Relaxed structures: R-3m YOF(0001) on Pmn21 Ag3PS4(010)

4 cells of YOF(0001) on 1 of Ag3PS4(010), with [10-10] along [001]; the film is strained by −0.2% and −1.1% in the plane and +0.8% along its normal. The learned potential PET-MAD placed the film on the substrate, for up to three pairs of terminations. DFT then relaxed up to 6 Å on each side of the interface, with the rest of the substrate held and the rest of the film rigid, and the same atoms of each slab alone.

The interface (24 Ag, 24 F, 24 O, 8 P, 32 S and 24 Y atoms), relaxed in r2SCAN+rVV10:
136
Lattice="6.4887 0 0 0 7.5571 0 0 0 60.48" pbc="T T F"
S 6.057 2.116 7.603
S 6.057 5.45 7.61
Ag 3.854 1.743 8.582
P 0.174 3.782 8.646
S 2.227 3.775 8.646
Ag 3.85 5.804 8.593
Ag 6.319 0.006 9.065
S 2.489 0 9.655
S 5.776 3.778 10.54
Ag 3.12 3.776 11.041
P 3.419 0 11.501
S 5.467 7.554 11.479
Ag 0.328 2.185 12.152
Ag 0.328 5.371 12.153
S 2.776 1.675 12.51
S 2.776 5.882 12.51
S 6.021 2.103 14.638
S 6.021 5.454 14.638
Ag 3.581 1.687 14.957
Ag 3.581 5.87 14.957
P 0.167 3.778 15.663
S 2.207 3.778 15.68
Ag 6.468 0 15.999
S 2.545 0 16.478
S 5.789 3.778 17.525
Ag 3.223 3.778 18.004
P 3.411 0 18.34
S 5.451 0 18.323
Ag 0.337 2.092 19.047
Ag 0.337 5.465 19.047
S 2.776 1.675 19.365
S 2.776 5.882 19.365
S 6.021 2.103 21.493
S 6.021 5.454 21.493
Ag 3.581 1.687 21.811
Ag 3.581 5.87 21.811
P 0.167 3.778 22.517
S 2.207 3.778 22.535
Ag 6.468 0 22.853
S 2.545 0 23.333
S 5.789 3.778 24.38
Ag 3.223 3.778 24.859
P 3.411 0 25.195
S 5.451 0 25.177
Ag 0.337 2.092 25.901
Ag 0.337 5.465 25.901
S 2.776 1.675 26.219
S 2.776 5.882 26.219
S 6.021 2.103 28.348
S 6.021 5.454 28.348
Ag 3.584 1.614 28.68
Ag 3.583 5.938 28.681
S 2.217 3.777 29.314
P 0.173 3.778 29.361
Ag 6.406 0 29.763
S 2.558 7.556 30.263
S 5.75 3.779 31.217
Ag 3.119 3.778 31.668
P 3.446 0 32.137
S 5.508 7.555 32.157
Ag 0.52 2.061 32.475
Ag 0.524 5.491 32.475
S 2.862 1.721 33.104
S 2.864 5.835 33.105
F 0.49 1.926 35.153
F 3.871 3.779 35.232
F 0.491 5.634 35.153
F 3.906 0.001 35.323
Y 5.981 0.001 36.299
Y 2.768 1.888 36.259
Y 5.979 3.779 36.31
Y 2.768 5.671 36.259
O 1.664 0.001 36.815
O 1.673 3.779 36.829
O 4.916 1.898 36.887
O 4.916 5.661 36.887
O 2.737 1.886 38.537
O 2.737 5.673 38.537
O 5.991 0.001 38.552
O 5.995 3.78 38.563
Y 1.668 0.001 39.105
Y 4.908 1.89 39.126
Y 1.671 3.78 39.106
Y 4.908 5.669 39.126
F 3.825 0.001 40.174
F 0.585 1.888 40.177
F 3.823 3.78 40.173
F 0.585 5.671 40.177
F 1.653 0.001 41.534
F 4.898 1.89 41.534
F 1.653 3.779 41.534
F 4.898 5.668 41.534
Y 3.819 0.001 42.594
Y 0.574 1.89 42.594
Y 3.819 3.78 42.594
Y 0.574 5.669 42.594
O 5.984 0 43.159
O 2.74 1.89 43.159
O 5.984 3.779 43.159
O 2.74 5.668 43.159
O 3.816 0.001 44.879
O 0.571 1.89 44.879
O 3.816 3.779 44.879
O 0.571 5.669 44.879
Y 5.983 0.001 45.444
Y 2.738 1.89 45.444
Y 5.983 3.78 45.444
Y 2.738 5.669 45.444
F 1.659 0 46.504
F 4.903 1.889 46.504
F 1.659 3.779 46.504
F 4.903 5.668 46.504
F 5.979 0.001 47.858
F 2.735 1.89 47.858
F 5.979 3.779 47.858
F 2.735 5.668 47.858
Y 1.646 0.002 48.928
Y 4.89 1.891 48.928
Y 1.646 3.78 48.928
Y 4.89 5.669 48.928
O 3.816 0 49.499
O 0.572 1.889 49.499
O 3.816 3.778 49.499
O 0.572 5.668 49.499
O 1.646 0 51.188
O 4.891 1.889 51.188
O 1.646 3.779 51.188
O 4.891 5.668 51.188
Y 0.568 1.887 51.767
Y 3.813 3.777 51.767
Y 0.568 5.666 51.767
Y 3.813 7.555 51.767
F 5.972 0.003 52.845
F 2.728 1.892 52.845
F 5.972 3.782 52.845
F 2.728 5.671 52.845

The strained slab of R-3m YOF(0001) alone (24 F, 24 O and 24 Y atoms), relaxed in r2SCAN+rVV10:
72
Lattice="6.4887 0 0 0 7.5571 0 0 0 30.72" pbc="T T F"
F 3.839 0.002 6.549
F 0.595 1.891 6.549
F 3.839 3.781 6.549
F 0.594 5.67 6.549
Y 5.995 0.001 7.625
Y 2.75 1.89 7.625
Y 5.995 3.78 7.625
Y 2.751 5.669 7.625
O 1.675 0.002 8.2
O 4.919 1.891 8.2
O 1.675 3.78 8.2
O 4.919 5.669 8.2
O 5.99 0.002 9.885
O 2.746 1.891 9.885
O 5.99 3.78 9.885
O 2.746 5.669 9.886
Y 1.669 0.002 10.458
Y 4.913 1.891 10.457
Y 1.669 3.78 10.458
Y 4.913 5.669 10.458
F 3.829 0.002 11.517
F 0.585 1.891 11.517
F 3.829 3.78 11.517
F 0.585 5.669 11.517
F 1.658 0.001 12.883
F 4.902 1.89 12.883
F 1.658 3.78 12.883
F 4.902 5.669 12.883
Y 3.823 0.002 13.943
Y 0.579 1.891 13.943
Y 3.823 3.78 13.943
Y 0.579 5.669 13.943
O 5.989 0.001 14.508
O 2.744 1.89 14.508
O 5.989 3.779 14.508
O 2.744 5.669 14.508
O 3.82 0.001 16.228
O 0.576 1.891 16.228
O 3.82 3.78 16.228
O 0.576 5.669 16.228
Y 5.987 0.002 16.793
Y 2.743 1.891 16.793
Y 5.987 3.78 16.793
Y 2.743 5.669 16.793
F 1.663 0 17.853
F 4.907 1.89 17.853
F 1.663 3.779 17.853
F 4.907 5.668 17.853
F 5.983 0.001 19.207
F 2.739 1.89 19.207
F 5.983 3.78 19.207
F 2.739 5.669 19.207
Y 1.65 0.002 20.277
Y 4.895 1.891 20.277
Y 1.65 3.78 20.277
Y 4.895 5.67 20.277
O 3.82 0 20.848
O 0.576 1.889 20.848
O 3.82 3.779 20.848
O 0.576 5.668 20.848
O 1.651 0 22.537
O 4.895 1.89 22.537
O 1.651 3.779 22.537
O 4.895 5.668 22.537
Y 0.573 1.888 23.116
Y 3.817 3.777 23.116
Y 0.573 5.666 23.116
Y 3.817 7.555 23.116
F 5.976 0.004 24.194
F 2.732 1.893 24.194
F 5.976 3.782 24.194
F 2.732 5.671 24.194
